Relaxed structures from a DFT study of H on O's site in a stack of amorphous Al2O3 between Mo(110) electrodes with 6.2 more O per nm²

They can include metastable forms and reference structures, such as a clean host or a free molecule. Learned potentials proposed many of the starting structures, and made any amorphous part.

A periodic cell (Al66HMo80O112), relaxed in r2SCAN:
259
Lattice="10.3305 0 0 -0.961 10.8722 0 -0.2995 -0.2662 28.168" pbc="T T T"
Mo 1.631 2.409 0.013
Mo 9.392 2.926 0.026
Mo 6.52 3.792 0.027
Mo 8.808 5.784 0.034
Mo 0.984 7.763 -0.001
Mo 6.9 1.076 0.119
Mo 4.271 1.639 0.12
Mo 1.075 5.236 0.109
Mo 3.438 9.88 0.066
Mo 0.846 10.566 0.109
Mo 3.586 7.199 0.195
Mo -0.441 9.518 2.14
Mo 7.283 10.12 2.134
Mo 2.957 0.666 2.22
Mo 7.958 1.971 2.221
Mo 2.693 3.393 2.179
Mo 7.709 4.739 2.197
Mo 2.447 6.097 2.23
Mo -0.207 6.834 2.235
Mo 7.468 7.475 2.18
Mo 4.858 8.121 2.206
Mo 0.306 1.35 2.258
Mo 5.328 2.676 2.265
Mo 0.021 4.032 2.251
Mo 5.083 5.4 2.26
Mo 2.172 8.828 2.286
Mo 4.639 10.78 2.262
Mo 9.416 0.32 4.429
Mo 6.304 6.438 4.428
Mo 1.011 7.8 4.426
Mo 8.678 8.489 4.443
Mo 6.814 0.978 4.468
Mo 4.143 1.667 4.473
Mo 1.5 2.347 4.452
Mo 9.176 3.058 4.465
Mo 6.551 3.691 4.476
Mo 3.901 4.399 4.462
Mo 1.246 5.094 4.46
Mo 8.922 5.763 4.463
Mo 3.659 7.12 4.475
Mo 6.061 9.155 4.478
Mo 3.431 9.825 4.471
Mo 0.767 10.499 4.458
Mo -0.418 9.5 6.611
Mo 2.964 0.626 6.721
Mo 0.297 1.312 6.664
Mo 7.994 1.969 6.727
Mo 5.372 2.647 6.676
Mo 2.684 3.358 6.67
Mo 0.035 4.022 6.681
Mo 7.707 4.733 6.673
Mo 5.073 5.377 6.662
Mo 2.439 6.054 6.684
Mo -0.219 6.769 6.692
Mo 7.503 7.468 6.668
Mo 4.879 8.079 6.725
Mo 2.241 8.782 6.709
Mo 7.27 10.162 6.764
Mo 4.666 10.784 6.801
Mo 9.168 3.096 8.785
Mo 8.949 5.756 8.812
Mo 6.217 6.192 8.829
Mo 1.015 7.864 8.794
Mo 9.562 0.227 8.901
Mo 4.15 1.613 8.851
Mo 1.504 2.314 8.891
Mo 6.637 3.567 8.925
Mo 3.978 4.215 8.851
Mo 1.285 5.109 8.881
Mo 8.851 8.515 8.877
Mo 0.835 10.471 8.889
Mo 6.085 8.865 8.991
Mo 3.537 9.676 8.971
Mo 6.776 0.987 9.088
Mo 3.617 7.103 9.072
H -0.316 4.686 9.946
O 7.391 7.532 10.088
O 2.577 1.088 10.202
O 2.288 3.832 10.228
O 4.975 0.357 10.268
O -0.095 2.13 10.284
O 4.59 5.697 10.253
O 1.796 6.643 10.275
O 6.933 10.443 10.25
O 4.545 8.498 10.543
O 6.539 4.282 10.947
Al 0.277 6.736 11.378
Al 3.681 0.42 11.605
O 7.193 1.568 11.633
Al 2.721 3.302 11.822
Al 5.276 5.191 11.842
Al 7.589 7.292 11.835
Al 8.087 0.111 11.965
O 8.947 6.21 11.991
Al -0.096 2.209 12.052
Al 7.311 3.196 12.081
O 3.98 2.111 12.151
O 0.453 8.309 12.175
O 9.828 0.504 12.307
O 5.915 6.818 12.327
Al 4.608 8.179 12.408
O 8.048 8.927 12.365
O 1.278 10.559 12.432
O 9.017 3.44 12.507
Al -0.416 9.876 12.53
O 3.646 4.657 12.616
O 3.673 9.968 12.638
O 0.876 5.579 12.652
O 3.052 7.377 12.736
O 1.39 2.789 12.881
Al 2.023 8.924 12.871
O 6.04 3.887 13.309
Al 9.581 4.966 13.321
Al 2.468 5.835 13.376
O 6.559 10.563 13.639
Al 4.68 2.684 13.667
Al 7.768 9.353 14.091
Al 4.76 10.481 14.106
O 5.045 8.612 14.165
O 5.597 1.388 14.317
O 8.14 5.433 14.341
O -0.827 9.686 14.332
O 1.734 8.691 14.575
Al 1.723 3.262 14.747
O 0.061 4.137 14.784
O 3.368 2.531 14.862
Al 6.76 4.392 14.905
O 2.24 5.136 14.999
O 7.408 7.977 15.07
O 7.98 3.125 15.42
O -0.195 6.992 15.417
Al 0.161 8.764 15.502
Al 8.399 6.619 15.588
O 3.69 10.514 15.6
O 5.904 5.889 15.656
Al 5.618 7.749 15.659
Al 2.836 9.056 15.904
Al 4.676 1.515 15.974
O 5.552 3.423 16.086
Al 0.8 5.625 16.095
O 0.954 2.362 16.208
Al 9.599 3.217 16.236
O 3.9 7.736 16.355
O 1.372 9.322 16.837
Al 7.105 2.674 16.905
O 6.328 9.142 17.008
O 9.211 9.151 17.014
O 6.168 1.165 17.082
O -0.445 4.758 17.141
Al 5.572 4.984 17.231
O 8.096 6.68 17.315
O 1.709 6.438 17.431
O 3.473 1.411 17.467
O 8.762 2.163 17.57
Al 1.734 1.747 17.657
Al 7.776 8.375 17.685
O 7.116 4.264 17.806
Al 3.563 6.721 17.773
O 3.855 4.844 17.908
Al 5.687 10.534 17.895
Al 0.201 9.608 18.039
O 5.423 6.661 18.114
Al 8.676 5.275 18.49
O 1.155 0.366 18.625
O 4.179 9.94 18.576
Al 4.155 0.518 18.845
O 1.67 3.012 18.922
Al 1.125 6.856 19.07
Al 2.962 4.186 19.246
O 7.56 0.346 19.288
Al 8.475 1.967 19.308
O 2.952 7.604 19.269
O -0.532 6.413 19.48
O 7.565 8.226 19.484
O 0.325 8.602 19.459
Al 6.264 6.882 19.633
O 9.259 3.816 19.694
O 7.456 5.676 19.91
O 2.18 10.371 19.9
O 5.111 1.367 19.975
O 2.037 5.505 20.028
Al 0.432 3.068 20.188
Al 3.386 9.116 20.151
O 9.955 1.448 20.32
O 7.157 2.758 20.274
Al 9.164 7.908 20.391
Al 1.499 -0.16 20.461
O 3.795 3.523 20.649
Al 6.483 0.403 20.789
O 4.914 6.643 20.752
Al 7.737 4.312 20.934
Al 5.454 2.813 21.036
Al 3.146 6.557 20.976
O 4.758 9.651 21.151
O -0.866 9.812 21.28
O 2.595 8.104 21.681
Al 9.499 0.488 21.834
O 1.966 0.795 21.827
O 1.099 3.543 21.793
O 6.104 4.392 21.864
O 6.918 10.571 21.927
O 6.042 1.537 22.203
Al 2.886 3.789 22.211
O 9.059 7.532 22.182
O 8.869 4.708 22.279
O 3.436 5.483 22.415
Al 5.307 5.914 22.424
O 8.918 2.11 22.455
Al 5.869 9.198 22.462
O 6.257 7.488 22.672
Al -0.364 3.463 22.83
Al -1.007 9.146 23.138
Al 2.981 0.869 23.211
Al 7.38 1.927 23.23
O 3.654 2.561 23.216
Al 8.914 6.134 23.284
Al 2.196 8.525 23.346
O -0.138 0.113 23.483
O 2.822 10.16 23.664
O 0.497 8.552 23.876
O 5.339 9.219 24.17
O 7.111 3.297 24.305
O 0.025 5.767 24.278
O 5.143 5.895 24.322
O 7.911 8.974 24.331
O 0.138 3.008 24.412
O 7.599 6.128 24.436
O 7.382 0.838 24.608
O 2.502 7.283 24.601
Al 6.588 7.675 24.554
Al 0.468 1.244 24.748
O 2.197 1.292 24.762
O 2.557 4.304 24.862
Al 6.448 4.787 25.05
Al 3.486 5.843 25.044
Al 4.114 10.253 24.954
Al 3.534 2.651 25.161
Al 0.683 7.243 25.209
Al 7.515 10.489 25.247
O 4.842 1.119 25.287
Al 0.818 4.434 25.358
Al 6.295 2.135 25.48
O 5.114 3.555 25.697
O 9.894 0.411 25.998
O 6.575 7.713 26.45
O 1.18 5.949 26.454
O -0.377 8.056 26.463
O 4.119 9.422 26.497
O 7.02 4.961 26.807
O 4.054 5.859 26.76
O 7.286 2.282 26.946
O 0.351 3.455 26.855
O 6.752 10.383 26.91
O 2.979 2.612 26.961
Mo 8.371 7.89 27.883
Mo 5.87 6.33 27.966
Mo 5.669 8.898 27.98
Mo 9.373 0.23 28.081
Mo 3.811 4.206 28.162

A periodic cell (Al66HMo80O112), relaxed in r2SCAN:
259
Lattice="10.3305 0 0 -0.961 10.8722 0 -0.2995 -0.2662 28.168" pbc="T T T"
Mo 1.641 2.413 0.008
Mo 9.404 2.931 0.022
Mo 6.533 3.799 0.028
Mo 8.819 5.79 0.028
Mo 6.911 1.081 0.117
Mo 4.281 1.646 0.119
Mo 1.091 5.241 0.105
Mo 3.447 9.886 0.062
Mo 0.859 10.571 0.105
Mo 3.596 7.207 0.188
Mo -0.43 9.523 2.138
Mo 7.294 10.126 2.128
Mo 2.967 0.673 2.215
Mo 7.97 1.978 2.218
Mo 2.706 3.4 2.172
Mo 0.031 4.04 2.246
Mo 7.723 4.745 2.193
Mo 2.46 6.102 2.226
Mo -0.195 6.84 2.229
Mo 7.481 7.48 2.173
Mo 4.868 8.127 2.2
Mo 0.317 1.355 2.252
Mo 5.339 2.683 2.264
Mo 5.095 5.409 2.256
Mo 2.185 8.834 2.281
Mo 4.65 10.787 2.257
Mo 9.428 0.328 4.425
Mo 1.513 2.354 4.444
Mo 6.317 6.447 4.419
Mo 1.025 7.804 4.425
Mo 8.689 8.495 4.435
Mo 0.781 10.504 4.449
Mo 6.827 0.985 4.464
Mo 4.157 1.675 4.469
Mo 9.188 3.067 4.46
Mo 6.566 3.699 4.475
Mo 3.908 4.408 4.463
Mo 1.259 5.098 4.453
Mo 8.935 5.769 4.459
Mo 3.672 7.129 4.475
Mo 6.076 9.164 4.472
Mo 3.443 9.834 4.464
Mo 0.313 1.317 6.645
Mo -0.407 9.512 6.608
Mo 2.977 0.636 6.717
Mo 8.007 1.978 6.726
Mo 5.383 2.659 6.672
Mo 2.697 3.368 6.661
Mo 0.049 4.034 6.671
Mo 7.718 4.742 6.677
Mo 5.08 5.385 6.652
Mo 2.444 6.057 6.701
Mo -0.201 6.786 6.677
Mo 7.521 7.476 6.661
Mo 4.884 8.091 6.71
Mo 2.252 8.793 6.71
Mo 7.285 10.166 6.751
Mo 4.679 10.796 6.795
Mo 4.163 1.629 8.844
Mo 9.206 3.092 8.759
Mo 9.005 5.791 8.845
Mo 6.16 6.239 8.8
Mo 1.027 7.891 8.798
Mo 9.575 0.27 8.9
Mo 1.498 2.348 8.897
Mo 3.982 4.218 8.857
Mo 1.25 5.137 8.876
Mo 8.861 8.515 8.867
Mo 0.847 10.49 8.88
Mo 6.618 3.563 8.952
Mo 6.089 8.873 8.988
Mo 3.557 9.691 8.967
Mo 6.788 0.977 9.071
Mo 3.639 7.115 9.056
H 8.395 4.309 9.863
O 7.409 7.498 10.07
O 2.586 1.111 10.192
O 2.269 3.861 10.226
O 4.597 5.708 10.25
O 6.963 10.436 10.229
O 4.983 0.372 10.264
O -0.087 2.123 10.286
O 1.824 6.651 10.255
O 4.566 8.518 10.553
O 6.445 4.19 10.979
Al 0.27 6.711 11.355
Al 3.687 0.42 11.6
O 7.208 1.53 11.644
Al 2.705 3.297 11.814
Al 5.254 5.184 11.849
Al 7.58 7.283 11.827
Al 8.1 0.071 11.965
O 8.933 6.203 12.004
Al -0.114 2.204 12.054
Al 7.282 3.153 12.115
O 3.97 2.112 12.152
O 0.448 8.296 12.151
O 9.835 0.49 12.3
O 5.911 6.806 12.324
O 8.017 8.931 12.35
Al 4.608 8.178 12.408
O 1.281 10.549 12.412
O 8.995 3.427 12.516
Al -0.408 9.87 12.518
O 3.631 4.652 12.613
O 0.868 5.57 12.644
O 3.674 9.969 12.638
O 3.051 7.371 12.727
O 1.379 2.783 12.878
Al 2.022 8.914 12.856
O 6.029 3.878 13.34
Al 9.568 4.957 13.32
Al 2.457 5.833 13.371
Al 4.664 2.681 13.671
O 6.562 10.558 13.653
Al 7.765 9.342 14.092
Al 4.761 10.48 14.106
O 5.042 8.605 14.164
O 5.589 1.387 14.316
O -0.827 9.666 14.315
O 8.136 5.422 14.353
O 1.733 8.686 14.562
Al 1.714 3.257 14.744
O 0.055 4.129 14.783
O 3.359 2.529 14.867
Al 6.756 4.385 14.92
O 2.232 5.134 14.995
O 7.405 7.966 15.066
O 7.975 3.115 15.428
O -0.195 6.986 15.416
Al 0.163 8.756 15.494
Al 8.4 6.612 15.591
O 3.69 10.51 15.6
O 5.897 5.881 15.663
Al 5.616 7.741 15.658
Al 2.836 9.051 15.893
Al 4.678 1.514 15.978
O 5.547 3.413 16.106
Al 0.799 5.621 16.096
O 0.949 2.357 16.209
Al 9.595 3.213 16.238
O 3.898 7.732 16.352
O 1.371 9.315 16.827
Al 7.103 2.669 16.915
O 6.33 9.137 17.006
O 9.21 9.148 17.006
O 6.168 1.157 17.086
O -0.446 4.754 17.142
Al 5.57 4.979 17.24
O 8.097 6.678 17.316
O 1.708 6.434 17.432
O 3.473 1.407 17.467
O 8.761 2.16 17.575
Al 1.735 1.745 17.656
Al 7.778 8.372 17.684
O 7.119 4.264 17.81
Al 3.562 6.72 17.773
O 3.853 4.844 17.91
Al 5.691 10.527 17.896
Al 0.201 9.606 18.03
O 5.422 6.66 18.116
Al 8.677 5.274 18.491
O 1.154 0.362 18.621
O 4.184 9.935 18.578
Al 4.16 0.515 18.843
O 1.67 3.01 18.922
Al 1.127 6.855 19.069
Al 2.96 4.185 19.248
O 7.562 0.342 19.29
Al 8.477 1.963 19.312
O 2.95 7.603 19.269
O -0.531 6.414 19.479
O 7.566 8.227 19.483
O 0.324 8.605 19.455
Al 6.265 6.882 19.633
O 9.261 3.816 19.697
O 7.458 5.677 19.913
O 2.183 10.368 19.895
O 5.112 1.366 19.976
O 2.036 5.503 20.03
Al 3.389 9.114 20.149
Al 0.434 3.065 20.188
O 9.957 1.446 20.319
O 7.159 2.756 20.276
Al 9.165 7.909 20.39
Al 1.501 -0.17 20.456
O 3.797 3.523 20.649
Al 6.483 0.402 20.789
O 4.915 6.645 20.752
Al 7.739 4.31 20.934
Al 5.455 2.812 21.037
Al 3.147 6.557 20.975
O 4.76 9.651 21.152
O -0.866 9.808 21.28
O 2.597 8.105 21.679
Al 9.502 0.487 21.832
O 1.967 0.786 21.824
O 1.102 3.54 21.793
O 6.106 4.392 21.864
O 6.92 10.571 21.928
O 6.043 1.536 22.205
Al 2.888 3.791 22.211
O 9.064 7.531 22.182
O 8.871 4.707 22.279
O 3.438 5.484 22.415
Al 5.31 5.916 22.422
O 8.922 2.109 22.454
Al 5.873 9.197 22.46
O 6.263 7.488 22.669
Al -0.361 3.462 22.829
Al -1.002 9.145 23.135
Al 2.984 0.868 23.206
Al 7.384 1.926 23.228
O 3.657 2.56 23.211
Al 8.918 6.134 23.282
Al 2.202 8.528 23.343
O -0.136 0.113 23.483
O 2.829 10.162 23.662
O 0.503 8.555 23.873
O 5.345 9.218 24.168
O 7.12 3.298 24.303
O 0.03 5.77 24.277
O 5.148 5.899 24.319
O 7.917 8.974 24.33
O 0.142 3.009 24.411
O 7.604 6.129 24.434
O 7.385 0.838 24.608
O 2.508 7.285 24.598
Al 6.593 7.676 24.552
Al 0.473 1.245 24.744
O 2.203 1.293 24.758
O 2.563 4.305 24.856
Al 6.453 4.788 25.045
Al 3.492 5.845 25.041
Al 4.122 10.256 24.95
Al 3.541 2.652 25.155
Al 0.69 7.245 25.205
Al 7.523 10.491 25.243
O 4.847 1.122 25.287
Al 0.824 4.437 25.353
Al 6.3 2.139 25.478
O 5.119 3.559 25.688
O 9.901 0.413 25.996
O 6.583 7.716 26.448
O 1.19 5.951 26.45
O -0.368 8.06 26.46
O 4.128 9.427 26.495
O 7.026 4.964 26.803
O 4.062 5.861 26.757
O 7.292 2.287 26.944
O 0.36 3.46 26.854
O 6.762 10.387 26.909
O 2.988 2.616 26.956
Mo 8.379 7.894 27.879
Mo 5.879 6.331 27.964
Mo 5.678 8.902 27.978
Mo 9.384 0.233 28.077
Mo 3.825 4.207 28.157
Mo 0.694 7.502 28.162

A periodic cell (Al66HMo80O112), relaxed in r2SCAN:
259
Lattice="10.3305 0 0 -0.961 10.8722 0 -0.2995 -0.2662 28.168" pbc="T T T"
Mo 1.641 2.382 0
Mo 9.404 2.897 0.017
Mo 6.536 3.769 0.033
Mo 8.817 5.753 0.026
Mo 6.904 1.049 0.111
Mo 4.275 1.613 0.102
Mo 1.087 5.21 0.103
Mo 3.446 9.842 0.058
Mo 0.858 10.538 0.1
Mo 3.588 7.164 0.191
Mo -0.436 9.478 2.125
Mo 7.293 10.083 2.119
Mo 2.961 0.629 2.201
Mo 0.314 1.315 2.246
Mo 7.966 1.936 2.205
Mo 2.705 3.358 2.161
Mo 0.033 3.996 2.243
Mo 7.719 4.704 2.187
Mo 2.462 6.06 2.225
Mo -0.198 6.794 2.228
Mo 7.475 7.437 2.167
Mo 4.869 8.086 2.2
Mo 4.639 10.747 2.25
Mo 5.33 2.643 2.255
Mo 5.089 5.368 2.254
Mo 2.178 8.789 2.282
Mo 9.421 0.273 4.399
Mo 6.82 0.934 4.444
Mo 1.509 2.3 4.442
Mo 9.181 3.017 4.445
Mo 1.257 5.039 4.449
Mo 6.313 6.395 4.425
Mo 1.018 7.757 4.41
Mo 8.685 8.444 4.43
Mo 0.769 10.456 4.444
Mo 4.139 1.633 4.468
Mo 6.559 3.655 4.459
Mo 3.907 4.365 4.462
Mo 8.927 5.724 4.45
Mo 3.665 7.081 4.479
Mo 6.062 9.105 4.463
Mo 3.432 9.787 4.458
Mo 0.304 1.266 6.64
Mo 0.037 3.973 6.645
Mo -0.407 9.445 6.585
Mo 2.954 0.589 6.712
Mo 7.975 1.918 6.667
Mo 5.373 2.61 6.656
Mo 2.671 3.32 6.698
Mo 7.726 4.668 6.671
Mo 5.088 5.334 6.662
Mo 2.45 6.013 6.685
Mo -0.198 6.711 6.67
Mo 7.509 7.411 6.679
Mo 4.883 8.043 6.721
Mo 2.242 8.749 6.702
Mo 7.273 10.115 6.718
Mo 4.654 10.753 6.778
Mo 9.166 2.994 8.727
Mo 9.419 0.102 8.8
Mo 4.127 1.611 8.829
Mo 4.071 4.205 8.827
Mo 9.07 5.65 8.836
Mo 6.296 6.189 8.838
Mo 1.035 7.839 8.792
Mo 8.842 8.349 8.847
Mo 1.408 2.268 8.889
Mo 6.658 3.546 8.927
Mo 1.28 5.119 8.877
Mo 0.75 10.465 8.877
Mo 6.742 0.95 9.025
Mo 6.077 8.885 9.009
Mo 3.534 9.669 8.95
Mo 3.665 7.111 9.058
O 7.326 7.59 10.127
O 2.541 1.083 10.18
O 2.37 3.84 10.181
O 4.625 5.714 10.244
O 4.951 0.369 10.254
O 1.853 6.621 10.258
O 6.896 10.468 10.256
H 0.025 3.76 10.532
O 4.555 8.511 10.541
O 0.053 2.748 10.588
O 6.577 4.321 10.957
Al 0.278 6.7 11.332
Al 3.66 0.433 11.585
O 7.192 1.633 11.666
Al 2.703 3.334 11.815
Al 5.287 5.219 11.841
Al 8.079 0.181 11.942
Al 7.593 7.307 11.853
O 8.939 6.204 11.999
O 3.95 2.124 12.148
Al 7.315 3.248 12.128
O 0.46 8.288 12.138
O 9.843 0.551 12.235
Al -0.094 2.261 12.287
O 5.917 6.843 12.351
Al 4.611 8.206 12.409
O 8.093 8.941 12.361
O 1.259 10.552 12.395
Al -0.433 9.857 12.477
O 3.648 4.678 12.607
O 3.665 9.994 12.629
O 8.988 3.462 12.678
O 0.881 5.582 12.654
O 3.06 7.396 12.73
Al 2.016 8.929 12.846
O 1.433 2.832 12.991
O 6.03 3.929 13.326
Al 9.581 5.03 13.377
Al 2.477 5.859 13.373
O 6.568 10.586 13.606
Al 4.676 2.705 13.651
Al 7.777 9.386 14.076
Al 4.758 10.517 14.091
O 5.042 8.652 14.166
O 5.612 1.424 14.309
O -0.818 9.731 14.306
O 8.134 5.485 14.373
O 1.737 8.719 14.557
Al 1.771 3.328 14.803
O 0.087 4.216 14.841
O 3.405 2.574 14.894
Al 6.759 4.431 14.925
O 2.269 5.19 15.012
O 7.408 8.022 15.063
O 7.998 3.177 15.446
O -0.197 7.034 15.416
Al 0.166 8.805 15.479
Al 8.395 6.673 15.609
O 3.692 10.554 15.591
O 5.905 5.932 15.675
Al 5.62 7.792 15.661
Al 2.84 9.092 15.886
Al 4.695 1.556 15.977
O 5.572 3.463 16.111
Al 0.801 5.668 16.103
O 0.972 2.411 16.231
Al 9.613 3.272 16.273
O 3.903 7.778 16.358
O 1.369 9.361 16.815
Al 7.117 2.719 16.925
O 6.333 9.173 17.007
O 9.203 9.189 17.007
O 6.187 1.2 17.079
O -0.433 4.809 17.178
Al 5.582 5.024 17.25
O 8.098 6.725 17.332
O 1.712 6.484 17.435
O 3.49 1.441 17.476
O 8.775 2.204 17.587
Al 1.753 1.775 17.673
Al 7.775 8.416 17.702
O 7.127 4.309 17.83
Al 3.568 6.757 17.773
O 3.858 4.881 17.915
Al 5.697 10.567 17.892
Al 0.198 9.647 18.017
O 5.425 6.699 18.13
Al 8.688 5.321 18.513
O 1.174 0.391 18.631
O 4.195 9.964 18.572
Al 4.17 0.542 18.849
O 1.679 3.041 18.932
Al 1.142 6.894 19.079
O 7.568 0.367 19.289
Al 8.479 1.987 19.318
Al 2.968 4.215 19.255
O 2.954 7.632 19.272
O -0.521 6.485 19.486
O 7.561 8.267 19.498
O 0.334 8.686 19.475
Al 6.269 6.914 19.648
O 9.274 3.86 19.712
O 7.472 5.719 19.934
O 2.217 10.392 19.91
O 5.129 1.388 19.977
O 2.038 5.532 20.035
Al 3.412 9.134 20.147
Al 0.436 3.079 20.192
O 9.944 1.47 20.316
O 7.167 2.787 20.275
Al 9.161 7.96 20.413
Al 0.558 10.636 20.451
O 3.805 3.544 20.652
Al 6.494 0.416 20.793
O 4.913 6.661 20.758
Al 7.749 4.336 20.938
Al 5.466 2.831 21.039
Al 3.148 6.572 20.99
O 4.777 9.659 21.152
O -0.888 9.8 21.286
O 2.595 8.119 21.686
Al 9.519 0.496 21.831
O 1.937 0.744 21.825
O 1.111 3.543 21.797
O 6.113 4.41 21.869
O 6.926 10.588 21.933
O 6.055 1.553 22.202
Al 2.894 3.797 22.218
O 9.067 7.537 22.196
O 8.878 4.712 22.287
O 3.443 5.492 22.424
Al 5.316 5.928 22.424
O 8.936 2.112 22.462
Al 5.886 9.208 22.466
O 6.273 7.495 22.666
Al -0.354 3.468 22.832
Al 2.965 0.856 23.197
Al 7.398 1.922 23.229
O 3.65 2.542 23.199
Al -1.007 9.145 23.155
Al 8.924 6.137 23.29
Al 2.2 8.528 23.353
O -0.142 0.108 23.49
O 2.829 10.162 23.664
O 0.503 8.555 23.886
O 5.342 9.214 24.168
O 7.131 3.292 24.306
O 0.036 5.764 24.279
O 5.157 5.912 24.322
O 7.91 8.968 24.337
O 0.144 3.006 24.413
O 7.607 6.124 24.436
O 7.376 0.829 24.605
O 2.509 7.279 24.601
Al 6.586 7.664 24.553
Al 0.466 1.242 24.748
O 2.196 1.285 24.754
O 2.564 4.297 24.843
Al 6.456 4.781 25.041
Al 3.495 5.836 25.034
Al 4.121 10.252 24.952
Al 3.538 2.638 25.146
Al 0.694 7.236 25.21
Al 7.513 10.484 25.244
O 4.842 1.113 25.301
Al 0.827 4.427 25.355
Al 6.297 2.134 25.472
O 5.113 3.552 25.661
O 9.889 0.409 25.995
O 6.58 7.692 26.448
O 1.193 5.934 26.453
O -0.37 8.041 26.463
O 4.126 9.413 26.491
O 0.364 3.435 26.848
O 7.022 4.938 26.8
O 4.059 5.836 26.751
O 7.286 2.261 26.942
O 2.986 2.597 26.947
O 6.754 10.362 26.905
Mo 8.38 7.86 27.876
Mo 5.875 6.302 27.96
Mo 5.673 8.871 27.974
Mo 9.382 0.199 28.073
Mo 3.824 4.18 28.146
Mo 0.693 7.468 28.164
